Relaxed structures from a DFT study of an adlayer of NH2 on Cu(111)

They can include metastable forms and reference structures, such as a clean host or a free molecule. Learned potentials proposed many of the starting structures, and made any amorphous part.

A slab (Cu64H2N), relaxed in rev-vdW-DF2 with the first 32 atoms held:
67
Lattice="10.2041 0 0 -5.102 8.837 0 0 0 22.5" pbc="T T F"
Cu 1.276 0.736 6
Cu 3.826 0.736 6
Cu 6.378 0.736 6
Cu 8.929 0.736 6
Cu 0 2.946 6
Cu 2.551 2.946 6
Cu 5.102 2.946 6
Cu 7.653 2.946 6
Cu -1.276 5.155 6
Cu 1.275 5.155 6
Cu 3.826 5.155 6
Cu 6.378 5.155 6
Cu -2.551 7.364 6
Cu 0 7.364 6
Cu 2.551 7.364 6
Cu 5.102 7.364 6
Cu 0 0 8.083
Cu 2.551 0 8.083
Cu 5.102 0 8.083
Cu 7.653 0 8.083
Cu -1.276 2.209 8.083
Cu 1.275 2.209 8.083
Cu 3.826 2.209 8.083
Cu 6.378 2.209 8.083
Cu -2.551 4.418 8.083
Cu 0 4.418 8.083
Cu 2.551 4.418 8.083
Cu 5.102 4.418 8.083
Cu -3.827 6.628 8.083
Cu -1.276 6.628 8.083
Cu 1.276 6.628 8.083
Cu 3.826 6.628 8.083
Cu -0.026 1.492 10.143
Cu 2.522 1.484 10.127
Cu 5.07 1.495 10.142
Cu 7.625 1.496 10.149
Cu -1.301 3.704 10.146
Cu 6.35 3.705 10.146
Cu -2.58 5.911 10.14
Cu -3.853 8.112 10.139
Cu -1.305 8.112 10.141
Cu 1.241 8.121 10.133
Cu 3.807 8.12 10.137
Cu 1.247 3.718 10.162
Cu 3.797 3.72 10.161
Cu 0.003 5.896 10.19
Cu 2.521 5.902 10.179
Cu 5.042 5.898 10.191
Cu 2.514 2.896 12.139
Cu 2.517 7.471 12.141
Cu 1.239 0.752 12.205
Cu 3.795 0.752 12.205
Cu 6.335 0.778 12.211
Cu 8.897 0.779 12.211
Cu -0.047 2.959 12.192
Cu 5.077 2.964 12.193
Cu 7.618 2.976 12.213
Cu -1.32 5.182 12.206
Cu 6.352 5.181 12.206
Cu -2.586 7.388 12.207
Cu -0.042 7.412 12.2
Cu 5.078 7.416 12.197
Cu 3.816 5.201 12.35
Cu 1.213 5.179 12.356
N 2.518 5.172 13.842
H 2.539 4.347 14.446
H 2.504 5.991 14.456

A slab (Cu64H2N), relaxed in rev-vdW-DF2 with the first 32 atoms held:
67
Lattice="10.2041 0 0 -5.102 8.837 0 0 0 22.5" pbc="T T F"
Cu 1.276 0.736 6
Cu 3.826 0.736 6
Cu 6.378 0.736 6
Cu 8.929 0.736 6
Cu 0 2.946 6
Cu 2.551 2.946 6
Cu 5.102 2.946 6
Cu 7.653 2.946 6
Cu -1.276 5.155 6
Cu 1.275 5.155 6
Cu 3.826 5.155 6
Cu 6.378 5.155 6
Cu -2.551 7.364 6
Cu 0 7.364 6
Cu 2.551 7.364 6
Cu 5.102 7.364 6
Cu 0 0 8.083
Cu 2.551 0 8.083
Cu 5.102 0 8.083
Cu 7.653 0 8.083
Cu -1.276 2.209 8.083
Cu 1.275 2.209 8.083
Cu 3.826 2.209 8.083
Cu 6.378 2.209 8.083
Cu -2.551 4.418 8.083
Cu 0 4.418 8.083
Cu 2.551 4.418 8.083
Cu 5.102 4.418 8.083
Cu -3.827 6.628 8.083
Cu -1.276 6.628 8.083
Cu 1.276 6.628 8.083
Cu 3.826 6.628 8.083
Cu -0.032 1.48 10.133
Cu 2.524 1.488 10.15
Cu 1.253 3.706 10.133
Cu 3.802 3.702 10.141
Cu 2.514 5.915 10.141
Cu 5.063 5.914 10.128
Cu -3.856 8.112 10.142
Cu 1.246 8.118 10.141
Cu 3.788 8.121 10.141
Cu 5.075 1.489 10.151
Cu 7.621 1.52 10.192
Cu -1.31 3.702 10.176
Cu 6.367 3.69 10.164
Cu -2.563 5.896 10.164
Cu -0.057 5.896 10.192
Cu -1.303 8.116 10.151
Cu 0.041 2.922 12.137
Cu 6.276 5.214 12.14
Cu 1.255 0.74 12.21
Cu 6.338 0.746 12.208
Cu 8.91 0.738 12.199
Cu 3.796 0.754 12.216
Cu 2.537 2.962 12.21
Cu 5.057 2.961 12.196
Cu 1.265 5.171 12.199
Cu 3.78 5.178 12.205
Cu -2.587 7.396 12.196
Cu -0.028 7.394 12.208
Cu 2.514 7.386 12.209
Cu 5.059 7.392 12.205
Cu 7.616 2.931 12.347
Cu -1.281 5.194 12.346
N -1.956 4.076 13.827
H -1.249 3.668 14.445
H 7.532 4.489 14.43

A slab (Cu64H8N4), relaxed in rev-vdW-DF2 with the first 32 atoms held:
76
Lattice="10.2041 0 0 -5.102 8.837 0 0 0 22.5" pbc="T T F"
Cu 1.276 0.736 6
Cu 3.826 0.736 6
Cu 6.378 0.736 6
Cu 8.929 0.736 6
Cu 0 2.946 6
Cu 2.551 2.946 6
Cu 5.102 2.946 6
Cu 7.653 2.946 6
Cu -1.276 5.155 6
Cu 1.275 5.155 6
Cu 3.826 5.155 6
Cu 6.378 5.155 6
Cu -2.551 7.364 6
Cu 0 7.364 6
Cu 2.551 7.364 6
Cu 5.102 7.364 6
Cu 0 0 8.083
Cu 2.551 0 8.083
Cu 5.102 0 8.083
Cu 7.653 0 8.083
Cu -1.276 2.209 8.083
Cu 1.275 2.209 8.083
Cu 3.826 2.209 8.083
Cu 6.378 2.209 8.083
Cu -2.551 4.418 8.083
Cu 0 4.418 8.083
Cu 2.551 4.418 8.083
Cu 5.102 4.418 8.083
Cu -3.827 6.628 8.083
Cu -1.276 6.628 8.083
Cu 1.276 6.628 8.083
Cu 3.826 6.628 8.083
Cu 2.535 1.488 10.149
Cu 7.63 1.505 10.143
Cu 6.356 3.695 10.141
Cu 2.531 5.886 10.144
Cu -3.837 8.1 10.114
Cu 1.248 8.102 10.105
Cu 3.817 8.116 10.115
Cu -0.025 1.527 10.162
Cu 5.055 1.502 10.171
Cu -1.31 3.689 10.214
Cu 1.264 3.682 10.212
Cu 3.809 3.695 10.213
Cu -2.516 5.887 10.155
Cu 0.002 5.868 10.184
Cu 5.049 5.891 10.156
Cu -1.296 8.143 10.173
Cu 1.186 0.695 12.13
Cu 6.333 0.684 12.124
Cu 6.358 5.249 12.121
Cu 2.536 7.451 12.123
Cu 8.884 0.733 12.182
Cu 2.511 2.877 12.248
Cu 5.106 3.002 12.246
Cu -2.59 7.373 12.186
Cu -0.027 7.392 12.174
Cu 5.076 7.407 12.189
Cu 3.783 0.69 12.344
Cu -0.057 2.907 12.328
Cu 7.577 2.922 12.252
Cu -1.304 5.207 12.347
Cu 1.313 5.23 12.257
Cu 3.848 5.237 12.322
N 3.12 1.841 13.833
N 6.333 2.974 13.825
N -0.634 4.062 13.826
N 2.548 5.192 13.822
H 2.416 1.424 14.447
H 6.357 2.149 14.431
H 3.875 2.22 14.413
H -1.357 3.675 14.439
H 6.331 3.805 14.422
H 2.595 4.335 14.383
H 0.115 4.455 14.403
H 2.553 5.997 14.455

A slab (Cu64H8N4), relaxed in rev-vdW-DF2 with the first 32 atoms held:
76
Lattice="10.2041 0 0 -5.102 8.837 0 0 0 22.5" pbc="T T F"
Cu 1.276 0.736 6
Cu 3.826 0.736 6
Cu 6.378 0.736 6
Cu 8.929 0.736 6
Cu 0 2.946 6
Cu 2.551 2.946 6
Cu 5.102 2.946 6
Cu 7.653 2.946 6
Cu -1.276 5.155 6
Cu 1.275 5.155 6
Cu 3.826 5.155 6
Cu 6.378 5.155 6
Cu -2.551 7.364 6
Cu 0 7.364 6
Cu 2.551 7.364 6
Cu 5.102 7.364 6
Cu 0 0 8.083
Cu 2.551 0 8.083
Cu 5.102 0 8.083
Cu 7.653 0 8.083
Cu -1.276 2.209 8.083
Cu 1.275 2.209 8.083
Cu 3.826 2.209 8.083
Cu 6.378 2.209 8.083
Cu -2.551 4.418 8.083
Cu 0 4.418 8.083
Cu 2.551 4.418 8.083
Cu 5.102 4.418 8.083
Cu -3.827 6.628 8.083
Cu -1.276 6.628 8.083
Cu 1.276 6.628 8.083
Cu 3.826 6.628 8.083
Cu -0.034 1.489 10.115
Cu 2.557 1.462 10.145
Cu 1.238 3.696 10.103
Cu 3.829 3.683 10.14
Cu -0.036 5.912 10.139
Cu 2.549 5.911 10.114
Cu 5.079 1.469 10.151
Cu 7.634 1.524 10.154
Cu -1.331 3.727 10.19
Cu 6.334 3.676 10.199
Cu -2.572 5.904 10.194
Cu 5.123 5.904 10.203
Cu -3.845 8.102 10.153
Cu 1.226 8.09 10.152
Cu 3.839 8.098 10.168
Cu -1.311 8.108 10.253
Cu 6.411 0.702 12.12
Cu 1.218 0.825 12.123
Cu 2.458 2.991 12.127
Cu 1.318 5.152 12.115
Cu 8.906 0.767 12.188
Cu -0.026 2.959 12.172
Cu -1.211 5.182 12.248
Cu 3.786 5.163 12.17
Cu 2.552 7.369 12.184
Cu 3.773 0.729 12.33
Cu 4.997 2.907 12.256
Cu 7.643 2.912 12.346
Cu 6.328 5.085 12.265
Cu -2.654 7.43 12.258
Cu 0.043 7.391 12.338
Cu 5.029 7.392 12.356
N 4.428 1.835 13.841
N 6.992 4.063 13.837
N -0.615 6.246 13.821
N -3.852 7.415 13.846
H 5.135 1.389 14.433
H 6.301 3.613 14.442
H -2.471 4.47 14.416
H 6.314 6.565 14.418
H -1.339 6.702 14.388
H 3.71 2.227 14.454
H 0.096 5.865 14.45
H -3.897 8.227 14.467

A slab (Cu64H8N4), relaxed in rev-vdW-DF2 with the first 32 atoms held:
76
Lattice="10.2041 0 0 -5.102 8.837 0 0 0 22.5" pbc="T T F"
Cu 1.276 0.736 6
Cu 3.826 0.736 6
Cu 6.378 0.736 6
Cu 8.929 0.736 6
Cu 0 2.946 6
Cu 2.551 2.946 6
Cu 5.102 2.946 6
Cu 7.653 2.946 6
Cu -1.276 5.155 6
Cu 1.275 5.155 6
Cu 3.826 5.155 6
Cu 6.378 5.155 6
Cu -2.551 7.364 6
Cu 0 7.364 6
Cu 2.551 7.364 6
Cu 5.102 7.364 6
Cu 0 0 8.083
Cu 2.551 0 8.083
Cu 5.102 0 8.083
Cu 7.653 0 8.083
Cu -1.276 2.209 8.083
Cu 1.275 2.209 8.083
Cu 3.826 2.209 8.083
Cu 6.378 2.209 8.083
Cu -2.551 4.418 8.083
Cu 0 4.418 8.083
Cu 2.551 4.418 8.083
Cu 5.102 4.418 8.083
Cu -3.827 6.628 8.083
Cu -1.276 6.628 8.083
Cu 1.276 6.628 8.083
Cu 3.826 6.628 8.083
Cu 2.566 1.47 10.133
Cu 7.628 1.472 10.145
Cu 1.248 3.689 10.102
Cu 3.832 3.673 10.144
Cu 6.324 3.673 10.145
Cu 2.538 5.902 10.099
Cu 5.085 5.931 10.148
Cu -0.067 1.488 10.151
Cu 5.106 1.464 10.221
Cu -1.301 3.744 10.154
Cu -2.553 5.93 10.172
Cu -0.032 5.922 10.157
Cu -3.85 8.113 10.157
Cu 1.218 8.113 10.181
Cu 3.83 8.128 10.194
Cu -1.312 8.125 10.26
Cu 1.239 0.843 12.113
Cu 2.483 2.995 12.128
Cu 7.644 3.02 12.114
Cu 1.303 5.136 12.121
Cu 6.34 5.121 12.119
Cu 2.543 7.284 12.124
Cu -0.02 2.997 12.172
Cu 3.807 5.151 12.166
Cu 6.433 0.704 12.259
Cu 3.785 0.766 12.337
Cu 8.948 0.802 12.333
Cu 5.096 2.986 12.349
Cu -1.298 5.156 12.337
Cu -2.657 7.442 12.27
Cu 0.017 7.367 12.331
Cu 5.037 7.367 12.337
N 7.65 0.733 13.84
N 4.423 1.871 13.845
N -0.653 6.28 13.839
N -3.875 7.412 13.85
H 5.139 1.43 14.431
H 7.662 1.56 14.444
H -1.375 6.723 14.415
H 2.614 8.743 14.439
H 3.718 2.289 14.459
H 0.045 5.865 14.461
H 6.305 6.584 14.451
H -3.931 8.238 14.452

A slab (Cu64H8N4), relaxed in rev-vdW-DF2 with the first 32 atoms held:
76
Lattice="10.2041 0 0 -5.102 8.837 0 0 0 22.5" pbc="T T F"
Cu 1.276 0.736 6
Cu 3.826 0.736 6
Cu 6.378 0.736 6
Cu 8.929 0.736 6
Cu 0 2.946 6
Cu 2.551 2.946 6
Cu 5.102 2.946 6
Cu 7.653 2.946 6
Cu -1.276 5.155 6
Cu 1.275 5.155 6
Cu 3.826 5.155 6
Cu 6.378 5.155 6
Cu -2.551 7.364 6
Cu 0 7.364 6
Cu 2.551 7.364 6
Cu 5.102 7.364 6
Cu 0 0 8.083
Cu 2.551 0 8.083
Cu 5.102 0 8.083
Cu 7.653 0 8.083
Cu -1.276 2.209 8.083
Cu 1.275 2.209 8.083
Cu 3.826 2.209 8.083
Cu 6.378 2.209 8.083
Cu -2.551 4.418 8.083
Cu 0 4.418 8.083
Cu 2.551 4.418 8.083
Cu 5.102 4.418 8.083
Cu -3.827 6.628 8.083
Cu -1.276 6.628 8.083
Cu 1.276 6.628 8.083
Cu 3.826 6.628 8.083
Cu 2.505 1.465 10.144
Cu 5.123 1.467 10.149
Cu 1.243 3.672 10.113
Cu 3.8 3.683 10.114
Cu -0.022 5.908 10.141
Cu 2.536 5.905 10.101
Cu 3.785 8.144 10.124
Cu -0.035 1.449 10.221
Cu 7.637 1.52 10.209
Cu -1.31 3.722 10.182
Cu 6.368 3.702 10.15
Cu -2.577 5.918 10.233
Cu 5.114 5.874 10.158
Cu -3.846 8.114 10.152
Cu -1.3 8.086 10.174
Cu 1.225 8.123 10.183
Cu 3.837 0.783 12.122
Cu 5.01 2.948 12.123
Cu 1.318 5.117 12.12
Cu 2.523 7.301 12.123
Cu 4.991 7.342 12.11
Cu -0.003 2.971 12.173
Cu 2.524 2.955 12.186
Cu 3.779 5.141 12.187
Cu 1.228 0.793 12.342
Cu 6.325 0.764 12.329
Cu 8.893 0.753 12.329
Cu 7.624 3.049 12.254
Cu -1.207 5.199 12.263
Cu 6.277 5.191 12.342
Cu -2.67 7.42 12.259
Cu 0.012 7.395 12.309
N 7.612 0.701 13.839
N 6.949 4.062 13.833
N -0.64 6.294 13.826
N -3.245 8.481 13.843
H 2.554 0.094 14.443
H 7.621 1.532 14.437
H 6.233 3.647 14.436
H -2.551 4.51 14.426
H -1.37 6.737 14.393
H -3.988 8.119 14.447
H 2.504 8.708 14.438
H 0.067 5.901 14.452

A slab (Cu64H12N6), relaxed in rev-vdW-DF2 with the first 32 atoms held:
82
Lattice="10.2041 0 0 -5.102 8.837 0 0 0 22.5" pbc="T T F"
Cu 1.276 0.736 6
Cu 3.826 0.736 6
Cu 6.378 0.736 6
Cu 8.929 0.736 6
Cu 0 2.946 6
Cu 2.551 2.946 6
Cu 5.102 2.946 6
Cu 7.653 2.946 6
Cu -1.276 5.155 6
Cu 1.275 5.155 6
Cu 3.826 5.155 6
Cu 6.378 5.155 6
Cu -2.551 7.364 6
Cu 0 7.364 6
Cu 2.551 7.364 6
Cu 5.102 7.364 6
Cu 0 0 8.083
Cu 2.551 0 8.083
Cu 5.102 0 8.083
Cu 7.653 0 8.083
Cu -1.276 2.209 8.083
Cu 1.275 2.209 8.083
Cu 3.826 2.209 8.083
Cu 6.378 2.209 8.083
Cu -2.551 4.418 8.083
Cu 0 4.418 8.083
Cu 2.551 4.418 8.083
Cu 5.102 4.418 8.083
Cu -3.827 6.628 8.083
Cu -1.276 6.628 8.083
Cu 1.276 6.628 8.083
Cu 3.826 6.628 8.083
Cu 1.246 3.662 10.126
Cu -0.035 5.913 10.114
Cu 2.554 5.901 10.078
Cu 5.128 5.865 10.143
Cu -3.836 8.111 10.131
Cu 3.803 8.15 10.117
Cu -0.023 1.476 10.224
Cu 2.534 1.472 10.184
Cu 5.115 1.465 10.176
Cu 7.647 1.525 10.186
Cu -1.28 3.708 10.212
Cu 3.79 3.651 10.172
Cu 6.339 3.681 10.185
Cu -2.569 5.906 10.207
Cu -1.297 8.115 10.21
Cu 1.229 8.117 10.168
Cu 1.314 5.207 12.037
Cu 2.559 7.309 12.112
Cu 5.013 7.322 12.1
Cu 1.221 0.682 12.24
Cu 3.866 0.739 12.242
Cu 6.431 0.711 12.241
Cu 5.012 2.945 12.244
Cu 7.631 3.04 12.248
Cu -1.217 5.232 12.245
Cu 3.793 5.167 12.158
Cu -2.656 7.379 12.249
Cu 8.919 0.73 12.311
Cu -0.042 2.976 12.305
Cu 2.461 3.013 12.253
Cu 6.291 5.181 12.334
Cu 0.046 7.386 12.308
N 7.64 0.707 13.831
N 4.429 1.84 13.807
N 1.237 2.971 13.829
N 7.006 4.073 13.826
N -0.628 6.297 13.829
N -3.269 8.459 13.822
H 2.559 0.058 14.399
H 5.164 1.435 14.396
H 7.683 1.552 14.41
H 1.203 2.12 14.4
H 3.701 2.254 14.398
H 6.287 3.658 14.426
H -2.495 4.538 14.407
H -1.348 6.764 14.391
H -3.979 8.048 14.434
H 2.568 8.723 14.441
H 1.199 3.78 14.453
H 0.078 5.918 14.465

A slab (Cu64H12N6), relaxed in rev-vdW-DF2 with the first 32 atoms held:
82
Lattice="10.2041 0 0 -5.102 8.837 0 0 0 22.5" pbc="T T F"
Cu 1.276 0.736 6
Cu 3.826 0.736 6
Cu 6.378 0.736 6
Cu 8.929 0.736 6
Cu 0 2.946 6
Cu 2.551 2.946 6
Cu 5.102 2.946 6
Cu 7.653 2.946 6
Cu -1.276 5.155 6
Cu 1.275 5.155 6
Cu 3.826 5.155 6
Cu 6.378 5.155 6
Cu -2.551 7.364 6
Cu 0 7.364 6
Cu 2.551 7.364 6
Cu 5.102 7.364 6
Cu 0 0 8.083
Cu 2.551 0 8.083
Cu 5.102 0 8.083
Cu 7.653 0 8.083
Cu -1.276 2.209 8.083
Cu 1.275 2.209 8.083
Cu 3.826 2.209 8.083
Cu 6.378 2.209 8.083
Cu -2.551 4.418 8.083
Cu 0 4.418 8.083
Cu 2.551 4.418 8.083
Cu 5.102 4.418 8.083
Cu -3.827 6.628 8.083
Cu -1.276 6.628 8.083
Cu 1.276 6.628 8.083
Cu 3.826 6.628 8.083
Cu -0.051 1.461 10.129
Cu 2.585 1.465 10.145
Cu -1.307 3.712 10.142
Cu 1.256 3.709 10.12
Cu 3.801 3.728 10.148
Cu 6.359 3.693 10.127
Cu -3.849 8.099 10.129
Cu 5.114 1.436 10.169
Cu 7.641 1.504 10.178
Cu -2.567 5.898 10.194
Cu -0.019 5.938 10.173
Cu 2.516 5.894 10.184
Cu 5.08 5.895 10.2
Cu -1.313 8.101 10.184
Cu 1.285 8.1 10.184
Cu 3.814 8.105 10.192
Cu 1.25 0.821 12.108
Cu -0.026 2.918 12.102
Cu 5.006 2.934 12.1
Cu 6.41 0.807 12.249
Cu 2.502 2.942 12.166
Cu 7.626 3.024 12.225
Cu 1.191 5.109 12.242
Cu 6.3 5.11 12.239
Cu -1.283 5.216 12.233
Cu 2.526 7.314 12.243
Cu -2.624 7.396 12.228
Cu 5.105 7.426 12.234
Cu -0.034 7.457 12.234
Cu 8.942 0.794 12.319
Cu 3.76 5.099 12.327
Cu 3.772 0.8 12.356
N 7.639 0.746 13.822
N 6.939 4.053 13.811
N -0.059 5.144 13.814
N 3.151 6.268 13.819
N -3.86 7.424 13.803
N -0.634 8.483 13.831
H 5.194 0.068 14.418
H 7.645 1.568 14.433
H 6.218 3.643 14.413
H -0.04 4.319 14.421
H -2.535 4.465 14.401
H 2.435 5.86 14.426
H -0.046 5.987 14.397
H 3.92 6.628 14.394
H 6.374 6.582 14.387
H -1.375 8.101 14.426
H -3.897 8.249 14.41
H 2.589 8.732 14.392

A slab (Cu64H12N6), relaxed in rev-vdW-DF2 with the first 32 atoms held:
82
Lattice="10.2041 0 0 -5.102 8.837 0 0 0 22.5" pbc="T T F"
Cu 1.276 0.736 6
Cu 3.826 0.736 6
Cu 6.378 0.736 6
Cu 8.929 0.736 6
Cu 0 2.946 6
Cu 2.551 2.946 6
Cu 5.102 2.946 6
Cu 7.653 2.946 6
Cu -1.276 5.155 6
Cu 1.275 5.155 6
Cu 3.826 5.155 6
Cu 6.378 5.155 6
Cu -2.551 7.364 6
Cu 0 7.364 6
Cu 2.551 7.364 6
Cu 5.102 7.364 6
Cu 0 0 8.083
Cu 2.551 0 8.083
Cu 5.102 0 8.083
Cu 7.653 0 8.083
Cu -1.276 2.209 8.083
Cu 1.275 2.209 8.083
Cu 3.826 2.209 8.083
Cu 6.378 2.209 8.083
Cu -2.551 4.418 8.083
Cu 0 4.418 8.083
Cu 2.551 4.418 8.083
Cu 5.102 4.418 8.083
Cu -3.827 6.628 8.083
Cu -1.276 6.628 8.083
Cu 1.276 6.628 8.083
Cu 3.826 6.628 8.083
Cu 5.074 1.485 10.124
Cu 7.649 1.528 10.141
Cu 1.251 3.67 10.13
Cu -0.036 5.909 10.116
Cu 2.585 5.896 10.111
Cu 1.22 8.097 10.129
Cu 3.836 8.107 10.119
Cu 0.012 1.487 10.186
Cu 2.534 1.472 10.184
Cu -1.285 3.702 10.235
Cu 3.79 3.694 10.227
Cu 6.342 3.674 10.187
Cu -2.565 5.907 10.19
Cu 5.123 5.868 10.196
Cu -3.864 8.092 10.172
Cu -1.305 8.116 10.204
Cu 1.314 5.208 12.033
Cu 6.413 0.721 12.101
Cu 2.496 7.411 12.104
Cu 1.207 0.672 12.247
Cu 3.868 0.736 12.235
Cu 8.887 0.735 12.156
Cu 5.049 2.91 12.244
Cu 2.456 2.992 12.249
Cu 6.414 5.103 12.247
Cu -1.198 5.21 12.245
Cu -2.632 7.372 12.245
Cu -0.039 2.939 12.32
Cu 7.649 2.9 12.344
Cu 3.782 5.139 12.325
Cu 4.988 7.331 12.251
Cu 0.041 7.399 12.32
N 4.463 1.814 13.81
N 1.251 2.967 13.839
N 7.03 4.075 13.833
N -0.604 6.271 13.828
N 4.402 6.265 13.836
N -3.227 8.459 13.816
H 2.596 0.077 14.385
H 5.173 1.403 14.424
H 1.222 2.121 14.416
H 3.74 2.256 14.388
H 6.337 3.619 14.434
H -2.43 4.474 14.412
H 5.13 5.827 14.41
H -1.331 6.726 14.391
H -3.935 8.04 14.424
H 1.211 3.78 14.459
H 0.106 5.898 14.464
H 3.693 6.667 14.454

A slab (Cu64H12N6), relaxed in rev-vdW-DF2 with the first 32 atoms held:
82
Lattice="10.2041 0 0 -5.102 8.837 0 0 0 22.5" pbc="T T F"
Cu 1.276 0.736 6
Cu 3.826 0.736 6
Cu 6.378 0.736 6
Cu 8.929 0.736 6
Cu 0 2.946 6
Cu 2.551 2.946 6
Cu 5.102 2.946 6
Cu 7.653 2.946 6
Cu -1.276 5.155 6
Cu 1.275 5.155 6
Cu 3.826 5.155 6
Cu 6.378 5.155 6
Cu -2.551 7.364 6
Cu 0 7.364 6
Cu 2.551 7.364 6
Cu 5.102 7.364 6
Cu 0 0 8.083
Cu 2.551 0 8.083
Cu 5.102 0 8.083
Cu 7.653 0 8.083
Cu -1.276 2.209 8.083
Cu 1.275 2.209 8.083
Cu 3.826 2.209 8.083
Cu 6.378 2.209 8.083
Cu -2.551 4.418 8.083
Cu 0 4.418 8.083
Cu 2.551 4.418 8.083
Cu 5.102 4.418 8.083
Cu -3.827 6.628 8.083
Cu -1.276 6.628 8.083
Cu 1.276 6.628 8.083
Cu 3.826 6.628 8.083
Cu 2.522 1.482 10.122
Cu 2.529 5.872 10.08
Cu -1.303 8.076 10.146
Cu 1.244 8.125 10.123
Cu 3.835 8.12 10.121
Cu -0.023 1.489 10.183
Cu 5.128 1.51 10.162
Cu 7.651 1.463 10.214
Cu 3.807 3.647 10.175
Cu -1.296 3.725 10.177
Cu 1.244 3.659 10.185
Cu 6.386 3.676 10.184
Cu -2.608 5.893 10.196
Cu -0.04 5.919 10.173
Cu 5.1 5.92 10.171
Cu -3.834 8.118 10.243
Cu 3.827 0.756 12.043
Cu 2.538 7.297 12.037
Cu 3.724 5.16 12.113
Cu 8.935 0.65 12.242
Cu 1.331 0.776 12.246
Cu 7.674 2.911 12.244
Cu 6.28 5.129 12.248
Cu 1.259 5.173 12.155
Cu 6.391 0.739 12.31
Cu 5.075 2.914 12.319
Cu -0.049 3.034 12.255
Cu 2.547 2.984 12.339
Cu -1.301 5.253 12.25
Cu 5.058 7.314 12.325
Cu -2.579 7.404 12.321
Cu 0.054 7.402 12.254
N 1.909 1.83 13.833
N -1.294 2.939 13.818
N 5.678 4.064 13.824
N -1.944 6.283 13.833
N 0.63 8.477 13.839
N 4.438 8.452 13.84
H 5.039 0.104 14.434
H 8.927 2.094 14.396
H 1.185 2.269 14.411
H 6.398 3.63 14.412
H -1.321 3.77 14.416
H 4.944 4.441 14.43
H -2.684 5.878 14.414
H -1.233 6.712 14.431
H -4.999 8.817 14.412
H 2.628 1.448 14.454
H 3.75 8.02 14.462
H 1.332 8.064 14.457

A slab (Cu64H16N8), relaxed in rev-vdW-DF2 with the first 32 atoms held:
88
Lattice="10.2041 0 0 -5.102 8.837 0 0 0 22.5" pbc="T T F"
Cu 1.276 0.736 6
Cu 3.826 0.736 6
Cu 6.378 0.736 6
Cu 8.929 0.736 6
Cu 0 2.946 6
Cu 2.551 2.946 6
Cu 5.102 2.946 6
Cu 7.653 2.946 6
Cu -1.276 5.155 6
Cu 1.275 5.155 6
Cu 3.826 5.155 6
Cu 6.378 5.155 6
Cu -2.551 7.364 6
Cu 0 7.364 6
Cu 2.551 7.364 6
Cu 5.102 7.364 6
Cu 0 0 8.083
Cu 2.551 0 8.083
Cu 5.102 0 8.083
Cu 7.653 0 8.083
Cu -1.276 2.209 8.083
Cu 1.275 2.209 8.083
Cu 3.826 2.209 8.083
Cu 6.378 2.209 8.083
Cu -2.551 4.418 8.083
Cu 0 4.418 8.083
Cu 2.551 4.418 8.083
Cu 5.102 4.418 8.083
Cu -3.827 6.628 8.083
Cu -1.276 6.628 8.083
Cu 1.276 6.628 8.083
Cu 3.826 6.628 8.083
Cu -0.043 1.472 10.155
Cu 2.547 1.481 10.168
Cu 5.093 1.472 10.168
Cu 7.632 1.51 10.155
Cu -1.28 3.69 10.168
Cu 1.266 3.681 10.168
Cu 3.805 3.719 10.155
Cu 6.335 3.682 10.155
Cu -2.56 5.891 10.168
Cu -0.022 5.928 10.155
Cu 2.508 5.891 10.155
Cu 5.098 5.899 10.168
Cu -3.848 8.137 10.155
Cu -1.318 8.101 10.155
Cu 1.271 8.108 10.168
Cu 3.817 8.1 10.168
Cu 3.77 0.712 12.224
Cu 8.846 0.738 12.214
Cu 1.232 0.806 12.214
Cu 6.37 0.798 12.223
Cu -0.058 2.92 12.223
Cu 5.02 2.948 12.214
Cu 2.544 3.006 12.223
Cu 7.609 3.015 12.214
Cu 6.321 5.13 12.223
Cu -1.283 5.216 12.223
Cu 1.193 5.157 12.213
Cu 3.783 5.225 12.214
Cu 2.493 7.339 12.223
Cu -2.633 7.367 12.214
Cu -0.044 7.434 12.214
Cu 5.095 7.425 12.223
N 7.614 0.755 13.794
N 0.601 1.865 13.794
N 3.787 2.965 13.794
N 6.979 4.075 13.794
N -0.039 5.173 13.794
N 3.151 6.284 13.794
N -3.866 7.384 13.794
N -0.674 8.493 13.794
H 5.176 0.044 14.378
H -0.136 1.468 14.385
H 7.589 1.592 14.385
H 3.824 2.123 14.378
H 1.348 2.254 14.378
H 6.242 3.679 14.386
H 3.76 3.801 14.386
H -0.001 4.331 14.377
H -2.476 4.463 14.377
H 2.414 5.889 14.386
H -0.064 6.01 14.385
H 6.375 6.542 14.378
H 3.899 6.674 14.377
H -1.411 8.096 14.385
H -3.892 8.22 14.385
H 2.549 8.751 14.377
